Relaxed structures from a DFT study of Cu on Al's site in YAl3N4 (Cm)

They can include metastable forms and reference structures, such as a clean host or a free molecule. Learned potentials proposed many of the starting structures, and made any amorphous part.

A periodic cell (Al53CuN72Y18, charge -3, atomic moments summing to 0.5 μB), relaxed in r2SCAN:
144
Lattice="-6.4205 -3.2708 -10.0826 -5.9223 -11.4476 0.0128 -11.8446 6.5415 0.0256" pbc="T T T"
Y -18.237 -3.292 -10.053
N -12.14 -13.038 -8.897
N -12.175 -9.685 -8.865
N -12.181 -6.486 -8.797
N -18.068 1.594 -8.785
N -15.506 -9.772 -8.687
N -21.329 -8.177 -8.672
N -18.123 -8.164 -8.716
N -9.453 -8.144 -8.675
N -21.319 -4.853 -8.721
N -18.109 -4.921 -8.695
N -9.468 -4.945 -8.652
N -12.122 -3.287 -8.738
N -18.091 -1.664 -8.699
N -9.539 -1.621 -8.742
N -12.155 -0.016 -8.746
N -15.467 -6.541 -8.567
N -15.408 -0.021 -8.635
N -15.436 -3.264 -8.549
Al -10.455 -9.721 -8.13
Al -22.283 -6.481 -8.103
Al -10.472 -6.518 -8.055
Al -16.423 -8.157 -7.972
Al -16.407 -4.909 -7.957
Al -10.38 -3.283 -8.005
Al -16.394 -1.648 -7.96
Al -10.431 0.001 -8.011
Al -16.371 1.589 -8.018
Al -7.768 -1.627 -7.851
Al -13.72 -9.717 -7.811
Al -13.647 -6.501 -7.667
Al -7.715 -4.914 -7.701
Al -19.602 -8.181 -7.61
Al -19.607 -4.912 -7.605
Al -13.613 -3.262 -7.641
Al -19.582 -1.636 -7.606
Al -13.633 -0.01 -7.641
N -13.653 -11.394 -6.996
N -7.741 -3.229 -6.941
N -13.567 -8.145 -6.708
N -7.617 -6.542 -6.662
N -19.508 -6.551 -6.594
N -13.5 -4.882 -6.647
N -19.492 -3.282 -6.608
N -13.461 -1.635 -6.644
N -13.515 1.622 -6.642
N -10.973 -12.793 -6.362
N -11.028 -9.694 -6.309
N -11.038 -6.525 -6.176
N -16.879 1.428 -6.223
Al -12.005 -11.309 -6.063
N -16.952 -8.179 -6.102
N -16.975 -4.928 -6.095
N -10.915 -3.267 -6.106
Cu -5.707 -3.229 -6.139
N -16.967 -1.689 -6.097
N -10.935 0.009 -6.121
Al -11.941 -8.158 -5.688
Al -17.875 -6.559 -5.58
Al -11.872 -4.875 -5.633
Al -17.866 -3.296 -5.582
Al -11.828 -1.635 -5.613
Al -17.842 -0.027 -5.614
Al -11.893 1.614 -5.61
Y -9.205 -9.868 -5.065
Y -9.117 -6.536 -5.068
Y -15.01 -4.933 -5.061
Y -8.872 -3.254 -5.09
Y -3.348 -1.664 -5.066
Y -15.001 -1.627 -5.075
Y -8.905 -0.028 -5.076
Y -15.072 1.678 -5.056
Y -14.997 -8.242 -5.03
N -8.948 -8.203 -3.757
N -8.976 -11.48 -3.685
N -14.844 -6.577 -3.719
N -8.942 -4.901 -3.718
N -14.851 -3.279 -3.738
N -8.919 -1.641 -3.673
N -14.847 0.006 -3.731
N -8.935 1.575 -3.674
N -12.194 -8.209 -3.6
N -18.108 -6.553 -3.56
N -6.281 -6.538 -3.57
N -12.195 -4.915 -3.605
N -18.127 -3.288 -3.563
N -12.18 -1.635 -3.591
N -12.181 1.633 -3.585
N -14.879 3.272 -3.646
Al -7.252 -8.178 -2.993
Al -13.136 -6.571 -2.968
Al -13.144 -3.274 -2.987
N -6.317 -3.28 -2.951
Al -13.145 0.004 -2.981
Al -13.17 3.267 -2.954
Al -19.108 -4.929 -2.945
Al -7.281 -4.889 -2.876
Al -7.242 1.548 -2.866
N -6.286 -0.068 -2.814
Al -7.292 -1.662 -2.732
Al -10.424 -8.195 -2.62
Al -16.338 -6.56 -2.611
Al -10.43 -4.899 -2.616
Al -16.338 -3.284 -2.623
Al -10.41 -1.639 -2.587
Al -16.323 0 -2.61
Al -10.424 1.613 -2.593
Al -4.481 -3.275 -2.499
Al -4.459 -0.036 -2.453
N -10.343 -6.556 -1.653
N -16.189 -4.92 -1.653
N -16.197 -1.653 -1.662
N -10.22 -9.762 -1.596
N -4.285 -4.977 -1.597
N -10.359 -3.289 -1.595
N -10.33 0.005 -1.575
N -10.275 3.274 -1.634
N -4.223 -1.674 -1.505
N -7.796 -8.149 -1.125
N -13.698 -6.547 -1.096
N -13.726 -3.278 -1.13
N -13.685 -0.023 -1.12
N -1.836 0.005 -1.103
N -13.649 3.237 -1.073
N -7.926 -4.941 -1.033
N -7.845 1.663 -0.997
N -7.976 -1.653 -0.91
Al -8.653 -9.791 -0.594
Al -8.746 -6.557 -0.596
Al -14.594 -4.918 -0.611
Al -14.601 -1.632 -0.632
Al -14.561 1.618 -0.572
Al -8.681 3.277 -0.565
Al -8.773 -3.291 -0.504
Al -2.684 -1.664 -0.529
Al -8.732 0.02 -0.503
Y -5.912 -4.787 -0.151
Y -5.857 -8.096 -0.092
Y -5.9 -1.583 -0.111
Y -11.777 -6.544 0.018
Y -17.667 -4.928 -0.024
Y -11.846 -3.268 0.013
Y -5.831 1.612 -0.039
Y -11.741 3.219 -0.008

A periodic cell (Al53CuN72Y18, charge -1, atomic moments summing to 0.8 μB), relaxed in r2SCAN:
144
Lattice="-6.4205 -3.2708 -10.0826 -5.9223 -11.4476 0.0128 -11.8446 6.5415 0.0256" pbc="T T T"
Y -18.264 -6.553 -10.055
Y -12.3 -1.65 -10.06
N -12.177 -13.024 -8.803
N -18.092 1.586 -8.782
N -12.199 -9.782 -8.742
N -18.124 -8.184 -8.702
N -12.189 -6.539 -8.729
N -18.113 -4.927 -8.699
N -12.157 -3.281 -8.702
N -18.11 -1.656 -8.715
N -9.537 -1.611 -8.657
N -12.192 0 -8.725
N -15.464 -9.811 -8.593
N -21.369 -8.179 -8.625
N -9.51 -8.18 -8.618
N -15.447 -6.542 -8.576
N -21.343 -4.876 -8.639
N -9.518 -4.931 -8.642
N -15.442 -3.277 -8.583
N -15.415 -0.039 -8.638
Al -10.493 -9.794 -8.005
Al -16.419 -8.176 -7.962
Al -22.315 -6.484 -8.031
Al -10.481 -6.546 -7.996
Al -16.411 -4.919 -7.961
Al -10.436 -3.277 -7.975
Al -16.408 -1.655 -7.973
Al -10.489 0.007 -7.984
Al -16.386 1.576 -8.037
Al -7.744 -4.951 -7.71
Al -7.753 -1.589 -7.719
Al -13.683 -9.793 -7.633
Al -19.615 -8.184 -7.601
Al -13.664 -6.532 -7.613
Al -19.605 -4.914 -7.602
Al -13.658 -3.275 -7.616
Al -19.599 -1.649 -7.614
Al -13.667 -0.013 -7.613
N -7.675 -3.267 -6.886
N -13.573 -11.434 -6.659
N -7.639 -6.554 -6.662
N -13.559 -8.164 -6.63
N -19.507 -6.55 -6.603
N -13.514 -4.896 -6.623
N -19.479 -3.282 -6.619
N -13.515 -1.649 -6.625
N -13.576 1.626 -6.619
N -5.102 -1.469 -6.254
N -16.945 1.468 -6.221
N -11.062 -9.773 -6.135
N -16.991 -8.184 -6.099
N -11.04 -6.533 -6.124
N -16.978 -4.928 -6.095
N -10.938 -3.267 -6.081
Cu -5.853 -3.271 -6.111
N -16.973 -1.68 -6.106
N -11.047 0.004 -6.114
Al -11.953 -11.407 -5.633
Al -11.94 -8.156 -5.611
Al -17.884 -6.553 -5.581
Al -11.89 -4.884 -5.596
Al -17.865 -3.294 -5.588
Al -11.893 -1.652 -5.593
Al -17.869 -0.045 -5.608
Al -11.956 1.629 -5.597
Y -8.915 -3.274 -5.055
Y -9.14 -9.823 -5.042
Y -15.056 -8.186 -5.021
Y -9.115 -6.533 -5.031
Y -15.032 -4.908 -5.034
Y -3.281 -1.654 -5.046
Y -15.034 -1.628 -5.034
Y -9.115 -0.019 -5.029
Y -15.117 1.654 -5.027
N -8.976 -11.46 -3.696
N -8.981 -8.182 -3.7
N -14.892 -6.542 -3.686
N -8.968 -4.9 -3.679
N -14.891 -3.27 -3.69
N -8.961 -1.651 -3.674
N -14.892 0.011 -3.689
N -8.966 1.622 -3.691
N -12.23 -8.175 -3.572
N -6.307 -6.548 -3.565
N -12.222 -4.904 -3.565
N -18.154 -3.279 -3.554
N -12.221 -1.637 -3.564
N -6.303 -0.003 -3.572
N -12.228 1.636 -3.564
N -14.936 3.268 -3.644
N -18.155 -6.552 -3.546
N -6.352 -3.278 -3.144
Al -7.277 -8.176 -2.96
Al -13.186 -6.542 -2.945
Al -19.118 -4.915 -2.927
Al -7.283 -4.892 -2.871
Al -13.186 -3.271 -2.945
Al -7.274 -1.658 -2.867
Al -13.187 0.004 -2.946
Al -7.26 1.623 -2.949
Al -13.22 3.266 -2.94
Al -10.464 -8.178 -2.587
Al -16.38 -6.548 -2.579
Al -10.452 -4.896 -2.579
Al -16.378 -3.276 -2.582
Al -10.449 -1.646 -2.578
Al -16.37 0.003 -2.57
Al -4.532 -0.007 -2.588
Al -10.457 1.629 -2.591
Al -4.567 -3.275 -2.521
N -10.335 -9.81 -1.606
N -10.359 -6.548 -1.597
N -16.258 -4.912 -1.6
N -4.374 -4.949 -1.565
N -10.342 -3.269 -1.574
N -16.236 -1.644 -1.609
N -4.375 -1.605 -1.569
N -10.337 0.007 -1.593
N -10.307 3.264 -1.618
N -7.851 -8.173 -1.092
N -13.755 -6.545 -1.079
N -13.755 -3.279 -1.081
N -13.731 -0.01 -1.079
N -1.896 0.01 -1.095
N -7.812 1.627 -1.076
N -13.755 3.263 -1.066
N -7.899 -4.94 -1.017
N -7.876 -1.606 -1.008
Al -8.721 -9.808 -0.581
Al -14.648 -4.912 -0.573
Al -14.633 -1.634 -0.576
Al -2.782 -1.631 -0.572
Al -8.705 3.256 -0.582
Al -8.756 -6.555 -0.546
Al -8.735 -3.268 -0.534
Al -8.732 0.012 -0.541
Al -14.629 1.618 -0.541
Y -5.906 -8.124 -0.049
Y -11.842 -6.543 0.025
Y -17.739 -4.906 0.031
Y -5.931 -4.882 -0.024
Y -5.904 -1.629 0.001
Y -11.823 -0.025 0.026
Y -11.815 3.225 -0.026

A periodic cell (Al53CuN72Y18, charge +1, atomic moments summing to 2.6 μB), relaxed in r2SCAN:
144
Lattice="-6.4205 -3.2708 -10.0826 -5.9223 -11.4476 0.0128 -11.8446 6.5415 0.0256" pbc="T T T"
Y -12.307 -4.894 -10.064
Y -12.299 -1.644 -10.058
Y -18.244 3.27 -10.036
N -12.159 -13.03 -8.749
N -12.196 -9.803 -8.728
N -18.132 -8.178 -8.696
N -12.185 -6.541 -8.724
N -18.116 -4.93 -8.704
N -12.143 -3.272 -8.692
N -18.108 -1.648 -8.722
N -9.525 -1.6 -8.651
N -12.191 0.013 -8.727
N -18.076 1.581 -8.744
N -15.456 -9.801 -8.596
N -21.361 -8.182 -8.624
N -9.512 -8.182 -8.622
N -15.444 -6.541 -8.583
N -21.338 -4.881 -8.637
N -9.51 -4.934 -8.645
N -15.437 -3.283 -8.594
N -15.407 -0.041 -8.636
Al -22.252 -6.497 -8.068
Al -16.329 1.578 -8.077
Al -10.484 -9.799 -7.996
Al -16.423 -8.169 -7.958
Al -10.482 -6.552 -7.988
Al -16.411 -4.922 -7.963
Al -10.429 -3.27 -7.969
Al -16.399 -1.663 -7.981
Al -10.494 0.026 -7.983
Al -7.767 -4.993 -7.723
Al -7.78 -1.551 -7.723
Al -13.691 -9.779 -7.63
Al -19.603 -8.183 -7.581
Al -13.661 -6.528 -7.607
Al -19.596 -4.912 -7.597
Al -13.653 -3.276 -7.616
Al -19.601 -1.662 -7.626
Al -13.654 -0.016 -7.603
N -7.617 -3.272 -6.935
N -7.636 -6.562 -6.656
N -13.576 -11.431 -6.642
N -13.557 -8.163 -6.624
N -19.545 -6.545 -6.578
N -13.497 -4.891 -6.62
N -19.472 -3.277 -6.624
N -13.5 -1.656 -6.626
N -13.614 1.623 -6.596
N -5.186 -1.494 -6.3
N -17.019 1.484 -6.268
N -11.049 -9.781 -6.124
N -17.012 -8.18 -6.099
N -11.032 -6.538 -6.119
N -16.981 -4.932 -6.097
N -10.88 -3.264 -6.069
N -16.955 -1.678 -6.106
N -11.054 0.017 -6.117
Cu -5.85 -3.279 -6.044
Al -11.976 -11.362 -5.599
Al -11.94 -8.154 -5.601
Al -17.896 -6.548 -5.568
Al -11.872 -4.876 -5.593
Al -17.857 -3.299 -5.589
Al -11.876 -1.657 -5.595
Al -17.884 -0.094 -5.582
Al -11.972 1.634 -5.586
Y -8.825 -3.267 -5.054
Y -9.117 -9.813 -5.033
Y -15.071 -8.182 -5.023
Y -9.119 -6.524 -5.022
Y -15.028 -4.91 -5.039
Y -15.008 -1.638 -5.027
Y -3.34 -1.648 -5.046
Y -9.136 -0.018 -5.022
Y -15.172 1.652 -5.027
N -8.973 -11.472 -3.702
N -8.973 -8.168 -3.692
N -14.892 -6.539 -3.683
N -8.96 -4.872 -3.68
N -14.89 -3.279 -3.682
N -8.956 -1.668 -3.677
N -14.89 0.025 -3.701
N -8.961 1.623 -3.697
N -14.924 3.271 -3.669
N -12.222 -8.174 -3.568
N -6.298 -6.543 -3.58
N -12.213 -4.905 -3.565
N -18.157 -3.279 -3.555
N -12.22 -1.635 -3.569
N -6.293 -0.002 -3.584
N -12.22 1.638 -3.56
N -18.148 -6.551 -3.539
N -6.34 -3.273 -3.257
Al -7.268 -8.18 -2.955
Al -13.181 0.013 -2.952
Al -13.202 3.268 -2.951
Al -13.184 -6.541 -2.947
Al -19.108 -4.923 -2.929
Al -7.26 -4.899 -2.877
Al -13.182 -3.274 -2.946
Al -7.253 -1.642 -2.874
Al -7.257 1.636 -2.95
Al -10.462 -8.171 -2.585
Al -16.377 -6.544 -2.574
Al -10.46 -4.888 -2.587
Al -16.381 -3.278 -2.583
Al -10.459 -1.651 -2.589
Al -16.358 -0.002 -2.568
Al -4.522 0.004 -2.581
Al -10.45 1.631 -2.592
Al -4.557 -3.273 -2.529
N -10.327 -9.805 -1.603
N -10.338 -6.533 -1.604
N -16.271 -4.908 -1.577
N -4.378 -4.936 -1.584
N -10.318 -3.267 -1.587
N -16.233 -1.64 -1.605
N -4.379 -1.612 -1.584
N -10.323 -0.004 -1.608
N -10.306 3.262 -1.613
N -7.829 -8.168 -1.085
N -13.752 -6.545 -1.079
N -13.743 -3.278 -1.079
N -13.725 -0.004 -1.083
N -1.887 0.01 -1.09
N -7.805 1.623 -1.082
N -13.749 3.266 -1.076
N -7.859 -4.93 -1.03
N -7.842 -1.613 -1.023
Al -8.714 -9.802 -0.586
Al -14.637 -4.91 -0.588
Al -14.617 -1.631 -0.585
Al -2.78 -1.634 -0.585
Al -8.718 0.005 -0.552
Al -14.624 1.621 -0.551
Al -8.694 3.252 -0.59
Al -8.737 -6.544 -0.549
Al -8.712 -3.267 -0.535
Y -5.889 -8.136 -0.036
Y -11.831 -6.533 0.018
Y -5.907 -4.893 -0.004
Y -11.822 -3.284 0.022
Y -11.809 -0.026 0.02
Y -11.812 3.229 -0.027

A periodic cell (Al53CuN72Y18, charge +3, atomic moments summing to 0.7 μB), relaxed in r2SCAN:
144
Lattice="-6.4205 -3.2708 -10.0826 -5.9223 -11.4476 0.0128 -11.8446 6.5415 0.0256" pbc="T T T"
Y -12.31 -1.605 -10.051
Y -18.24 -6.527 -10.044
Y -18.321 0.059 -10.049
Y -18.195 3.289 -9.95
N -12.162 -12.989 -8.752
N -12.193 -6.505 -8.764
N -12.199 -9.748 -8.742
N -18.143 -8.17 -8.694
N -21.305 -8.094 -8.682
N -18.105 -4.874 -8.706
N -21.316 -4.813 -8.667
N -12.148 -3.27 -8.729
N -18.115 -1.573 -8.725
N -15.357 -0.045 -8.666
N -12.222 0.059 -8.721
N -15.472 -9.794 -8.597
N -9.48 -8.153 -8.574
N -15.462 -6.532 -8.619
N -9.446 -4.917 -8.598
N -15.453 -3.251 -8.621
N -9.561 -1.576 -8.649
N -17.908 1.603 -8.525
Al -16.1 1.645 -8.413
Al -22.255 -6.389 -8.05
Al -10.5 -9.763 -7.989
Al -16.437 -8.171 -7.972
Al -10.502 -6.517 -8.006
Al -16.398 -4.903 -7.977
Al -10.444 -3.238 -7.968
Al -16.396 -1.628 -7.994
Al -10.527 0.054 -7.99
Al -7.811 -1.522 -7.732
Al -13.701 -9.752 -7.641
Al -19.589 -8.137 -7.56
Al -13.682 -6.506 -7.637
Al -19.589 -4.868 -7.609
Al -7.686 -4.912 -7.594
Al -13.665 -3.262 -7.646
Al -19.582 -1.64 -7.594
Al -13.659 0.007 -7.579
N -7.736 -3.207 -6.861
N -13.583 -11.386 -6.654
N -13.555 -4.87 -6.657
N -13.543 -1.646 -6.654
N -13.608 -8.127 -6.639
N -19.503 -6.491 -6.6
N -19.447 -3.244 -6.591
N -7.59 -6.534 -6.549
N -13.798 1.655 -6.549
N -10.859 -12.706 -6.273
N -11.112 -6.5 -6.17
N -11.06 -9.698 -6.133
N -17.066 -8.197 -6.113
N -16.951 -4.933 -6.107
N -10.99 -3.247 -6.098
N -16.939 -1.677 -6.079
N -11.134 0.041 -6.138
Cu -6.069 -2.754 -6.044
Al -11.951 -11.316 -5.662
Al -11.992 -8.126 -5.627
Al -17.874 -6.536 -5.598
Al -11.945 -4.861 -5.628
Al -17.843 -3.358 -5.565
Al -11.929 -1.633 -5.619
Al -12.057 1.638 -5.579
Al -6.258 -7.005 -5.369
Y -9.253 -6.588 -5.051
Y -9.022 -3.297 -5.066
Y -9.19 0.012 -5.079
Y -9.142 -9.872 -5.036
Y -15.12 -8.192 -5.034
Y -15.017 -4.919 -5.019
Y -3.221 -1.671 -5.011
Y -14.975 -1.615 -5.002
Y -15.518 1.703 -5.037
N -5.865 -3.627 -4.403
N -14.922 0.135 -3.754
N -8.926 -11.493 -3.653
N -8.969 -8.213 -3.701
N -14.907 -6.57 -3.677
N -9.028 -4.964 -3.707
N -14.9 -3.269 -3.68
N -8.995 -1.637 -3.73
N -8.945 1.618 -3.702
N -14.731 3.133 -3.739
N -12.213 -8.171 -3.577
N -12.249 -4.908 -3.587
N -12.266 -1.614 -3.6
N -6.277 -0.014 -3.57
N -12.138 1.612 -3.557
N -6.311 -6.605 -3.501
N -18.105 -6.548 -3.542
N -18.141 -3.292 -3.537
N -6.57 -3.397 -3.405
Al -13.195 -6.557 -2.963
Al -13.183 -3.264 -2.957
Al -13.187 0.053 -2.979
Al -7.246 1.647 -2.967
Al -13.018 3.23 -3.029
Al -7.318 -8.285 -2.888
Al -19.073 -4.937 -2.884
Al -7.388 -1.463 -2.886
Al -7.457 -5.148 -2.825
Al -10.465 -8.197 -2.577
Al -10.512 -4.919 -2.586
Al -16.374 -3.271 -2.568
Al -10.486 -1.653 -2.607
Al -4.502 -0.015 -2.583
Al -10.416 1.6 -2.576
Al -16.363 -6.541 -2.548
Al -16.301 -0.003 -2.516
Al -3.707 -3.304 -2.15
N -10.322 -9.837 -1.59
N -10.361 -6.564 -1.591
N -16.283 -4.898 -1.559
N -10.35 -3.281 -1.613
N -16.204 -1.632 -1.602
N -4.301 -1.638 -1.572
N -10.306 -0.032 -1.607
N -10.382 3.244 -1.557
N -4.312 -4.95 -1.524
N -7.848 -8.179 -1.054
N -13.798 -6.549 -1.096
N -13.721 -3.258 -1.101
N -7.846 -1.638 -1.064
N -13.698 -0.01 -1.097
N -7.811 1.615 -1.101
N -13.86 3.262 -1.11
N -7.899 -4.956 -1.027
N -1.833 0.025 -1.028
Al -14.616 -4.863 -0.647
Al -8.756 -3.276 -0.554
Al -14.595 -1.629 -0.578
Al -8.72 0.003 -0.55
Al -8.707 3.226 -0.634
Al -8.721 -9.802 -0.543
Al -8.782 -6.572 -0.504
Al -2.759 -1.524 -0.465
Al -14.592 1.517 -0.416
Y -5.882 -8.106 -0.033
Y -11.878 -6.508 0.007
Y -5.928 -4.862 -0.027
Y -5.885 -1.605 -0.033
Y -11.774 0.018 0.014

A periodic cell (Al26CuN36Y9, charge -2), relaxed in r2SCAN:
72
Lattice="0 -9.8123 0 9.1326 0 5.0285 -8.6343 -4.9061 5.0669" pbc="T T T"
N 0.158 -8.141 1.203
N 0.154 -4.919 1.238
N 0.158 -1.693 1.204
Al 1.925 -8.18 1.91
Al 1.973 -4.911 1.85
Al 1.923 -1.639 1.91
Al -1.428 -8.211 2.246
Al -1.485 -4.912 2.221
Al -1.431 -1.613 2.246
N -1.351 -9.817 3.132
N -1.31 -6.531 3.206
N -1.309 -3.291 3.205
N 4.603 -8.187 3.468
N 4.586 -4.916 3.469
N 4.603 -1.644 3.467
Al 0.443 -6.494 3.619
Al 0.444 -3.31 3.619
N 1.382 -7.984 3.699
N 1.311 -4.9 3.681
N 1.374 -1.811 3.699
Cu 0.633 -9.801 3.856
N -4.465 -6.542 4.031
N -4.466 -3.286 4.031
N -4.423 -9.819 4.057
N 6.996 -9.823 4.168
N 6.974 -6.553 4.154
N 6.975 -3.282 4.156
Al -5.337 -11.447 4.538
Al -5.338 -8.194 4.539
Al -5.368 -4.915 4.545
Al 6.157 -8.187 4.581
Al 6.151 -4.917 4.563
Al 6.158 -1.647 4.58
Y -2.397 -9.829 5.045
Y 3.045 -11.432 5.073
Y 3.046 -8.218 5.073
Y -2.52 -6.558 5.089
Y 3.049 -4.923 5.074
Y -2.521 -3.277 5.087
N 3.288 -6.555 6.418
N 3.286 -3.287 6.415
N -2.533 -11.455 6.453
N -5.725 -11.449 6.461
N 3.333 -9.826 6.459
N -5.724 -8.187 6.463
N -2.532 -8.197 6.453
N 5.898 -8.164 6.519
N -5.746 -4.912 6.483
N -2.538 -4.918 6.462
N 5.88 -4.915 6.515
N 5.896 -1.665 6.518
Al 5.056 -9.82 7.186
Al 4.998 -6.555 7.159
Al 4.997 -3.274 7.159
N 0.053 -13.093 7.264
N 0.052 -6.556 7.262
Al -0.945 -11.458 7.433
N 0.063 -9.826 7.363
Al -0.945 -8.192 7.434
Al -0.941 -4.918 7.442
Al -4.047 -11.457 7.544
Al -4.047 -8.187 7.546
Al -4.056 -4.915 7.555
Al 1.922 -13.097 7.674
Al 1.944 -9.825 7.678
Al 1.921 -6.551 7.674
N 2.226 -11.465 8.607
N 2.225 -8.184 8.608
N 2.196 -4.918 8.613
Y 0.464 -11.44 9.889
Y 0.465 -8.205 9.893
Y 0.471 -4.917 9.962

A periodic cell (Al53CuN72Y18, charge -2), relaxed in r2SCAN:
144
Lattice="-6.4205 -3.2708 -10.0826 -5.9223 -11.4476 0.0128 -11.8446 6.5415 0.0256" pbc="T T T"
N -12.174 -13.01 -8.841
N -12.202 -9.773 -8.781
N -12.189 -6.54 -8.757
N -18.108 -1.66 -8.75
N -12.191 0.016 -8.753
N -18.088 1.585 -8.82
N -21.358 -8.175 -8.669
N -18.117 -8.174 -8.737
N -9.508 -8.182 -8.655
N -9.526 -4.951 -8.705
N -21.337 -4.868 -8.689
N -18.106 -4.921 -8.734
N -12.115 -3.269 -8.705
N -9.544 -1.577 -8.723
N -15.409 -0.042 -8.682
N -15.461 -9.8 -8.631
N -15.443 -6.535 -8.605
N -15.428 -3.273 -8.611
Al -22.318 -6.475 -8.05
Al -16.389 1.578 -8.055
Al -10.494 -9.789 -8.044
Al -16.413 -8.171 -7.995
Al -10.474 -6.543 -8.036
Al -16.405 -4.913 -7.993
Al -10.359 -3.267 -7.978
Al -16.406 -1.653 -8.007
Al -10.482 0.017 -8.02
Al -7.754 -1.592 -7.754
Al -13.682 -9.784 -7.668
Al -7.745 -4.935 -7.746
Al -19.614 -8.18 -7.638
Al -13.66 -6.522 -7.643
Al -19.607 -4.915 -7.641
Al -13.632 -3.264 -7.642
Al -19.599 -1.651 -7.648
Al -13.668 -0.004 -7.644
N -7.796 -3.26 -6.982
N -13.581 -11.42 -6.696
N -13.564 -8.152 -6.662
N -7.647 -6.558 -6.705
N -13.505 -4.886 -6.651
N -19.483 -3.287 -6.654
N -13.508 -1.64 -6.652
N -13.564 1.634 -6.655
N -19.493 -6.549 -6.642
N -10.978 -12.835 -6.288
N -16.9 1.397 -6.267
N -11.07 -9.746 -6.178
N -11.038 -6.52 -6.159
N -16.98 -8.182 -6.132
N -16.972 -4.931 -6.128
N -10.921 -3.258 -6.088
Cu -5.732 -3.264 -6.099
N -16.979 -1.7 -6.145
N -11.038 0.009 -6.146
Al -11.948 -11.398 -5.684
Al -17.864 -0.046 -5.666
Al -11.938 -8.141 -5.649
Al -17.879 -6.553 -5.613
Al -11.876 -4.867 -5.625
Al -17.868 -3.301 -5.624
Al -11.881 -1.651 -5.621
Al -11.951 1.631 -5.63
Y -9.151 -9.843 -5.087
Y -9.11 -6.536 -5.071
Y -15.027 -4.898 -5.068
Y -8.852 -3.269 -5.089
Y -3.287 -1.677 -5.093
Y -15.043 -1.609 -5.075
Y -9.106 -0.019 -5.058
Y -15.124 1.679 -5.07
Y -15.05 -8.184 -5.046
N -8.967 -11.472 -3.734
N -8.978 -8.194 -3.746
N -14.881 -6.532 -3.72
N -8.961 -4.911 -3.714
N -14.884 -3.257 -3.729
N -8.945 -1.64 -3.696
N -14.883 0.022 -3.728
N -8.95 1.625 -3.718
N -14.917 3.268 -3.651
N -12.224 -8.167 -3.607
N -18.136 -6.554 -3.576
N -6.305 -6.553 -3.595
N -12.215 -4.897 -3.593
N -18.147 -3.284 -3.587
N -12.209 -1.627 -3.591
N -6.293 0.003 -3.605
N -12.206 1.639 -3.593
N -6.352 -3.282 -3.159
Al -7.275 -8.18 -3.001
Al -13.176 -6.535 -2.975
Al -19.116 -4.922 -2.962
Al -13.18 -3.26 -2.981
Al -13.183 0.014 -2.985
Al -7.242 1.622 -2.975
Al -13.21 3.266 -2.968
Al -7.279 -4.899 -2.906
Al -7.258 -1.653 -2.89
Al -10.457 -8.179 -2.626
Al -16.367 -6.543 -2.608
Al -10.44 -4.892 -2.616
Al -16.371 -3.273 -2.617
Al -4.559 -3.275 -2.558
Al -10.435 -1.641 -2.612
Al -16.362 0.004 -2.612
Al -4.522 -0.01 -2.628
Al -10.442 1.63 -2.62
N -10.329 -9.81 -1.648
N -10.352 -6.549 -1.633
N -4.369 -4.953 -1.598
N -16.249 -4.906 -1.63
N -10.328 -3.265 -1.605
N -16.228 -1.642 -1.646
N -4.374 -1.604 -1.603
N -10.319 0.01 -1.618
N -10.289 3.266 -1.65
N -7.847 -8.17 -1.135
N -13.748 -6.54 -1.114
N -13.747 -3.271 -1.12
N -13.723 -0.005 -1.118
N -1.889 0.008 -1.129
N -7.785 1.628 -1.099
N -13.738 3.259 -1.091
N -7.898 -4.938 -1.049
N -7.85 -1.602 -1.025
Al -8.715 -9.805 -0.618
Al -8.749 -6.554 -0.582
Al -14.64 -4.905 -0.599
Al -8.722 -3.261 -0.563
Al -14.628 -1.627 -0.61
Al -2.777 -1.638 -0.605
Al -8.709 0.016 -0.563
Al -14.624 1.619 -0.575
Al -8.687 3.255 -0.608
Y -5.901 -8.117 -0.087
Y -5.927 -4.872 -0.061
Y -11.8 3.227 -0.056
Y -11.836 -6.536 -0.011
Y -17.736 -4.897 0.008
Y -11.837 -3.276 -0.01
Y -5.872 -1.616 -0.003
Y -11.82 -0.024 -0.014
Y -5.845 1.625 0.01

A periodic cell (Al26CuN36Y9, charge +4), relaxed in HSE06:
72
Lattice="0 -9.8123 0 9.1326 0 5.0285 -8.6343 -4.9061 5.0669" pbc="T T T"
Y -0.022 -9.845 0.09
N 0.179 -8.146 1.309
N 0.153 -4.856 1.285
N 0.363 -1.655 1.574
Al 2.164 -1.61 1.649
Al 1.935 -8.116 2.001
Al 1.863 -4.889 2.027
Al -1.41 -8.105 2.316
Al -1.354 -4.912 2.376
Al -1.307 -1.703 2.463
N -1.511 -9.802 3.191
N 4.742 -8.172 3.392
N -1.187 -6.529 3.375
N 4.738 -4.93 3.394
N -1.208 -3.315 3.507
N 4.548 -1.654 3.481
N 1.508 -8.009 3.836
N -4.731 -9.836 3.859
Cu 0.248 -9.414 3.864
N -4.584 -6.525 3.945
N 1.323 -4.912 3.927
N -4.668 -3.299 3.851
N 7.182 -3.247 3.973
N 7.184 -0.055 3.987
Al 0.444 -6.586 4.362
Al -5.513 -4.91 4.381
Al 6.323 -4.927 4.443
Al -5.501 -11.556 4.535
Al 6.3 -8.213 4.487
Al -5.448 -8.115 4.484
Al 6.216 -1.655 4.523
Al 0.137 -3.756 4.667
Y 2.861 -11.417 4.97
Y -2.775 -9.826 4.982
Y -2.656 -6.53 5.006
Y 3.26 -4.934 5.01
Y -2.831 -3.327 5.01
Y 3.307 -8.202 5.056
Y -8.606 -8.116 5.061
N 0.498 -10.186 5.602
N -2.572 -11.472 6.319
N 3.564 -9.964 6.269
N 3.315 -3.198 6.258
N -2.573 -8.186 6.354
N 6 -8.14 6.419
N 3.351 -6.542 6.385
N -2.507 -4.925 6.401
N 6.011 -4.907 6.446
N -5.698 -4.847 6.415
N -5.773 -11.419 6.464
N -5.711 -8.202 6.454
N 0.108 -6.575 6.517
N 0.113 -3.36 6.548
N 6.135 -1.73 6.474
N 0 -9.835 6.552
Al 5.302 -9.875 7.034
Al 5.044 -3.256 7.023
Al 5.059 -6.524 7.093
Al -0.855 -4.998 7.219
Al -1.117 -11.903 7.268
Al -1.053 -7.877 7.262
Al -4.048 -11.449 7.489
Al -4.023 -8.201 7.523
Al 1.892 -6.574 7.49
Al -3.991 -4.91 7.527
Al 1.962 -3.312 7.532
Al 2.708 -9.856 7.864
N 2.079 -11.489 8.477
N 2.074 -8.209 8.498
N 1.948 -4.947 8.511
N -1.427 -11.508 9.025
Y 0.544 -11.416 10.032
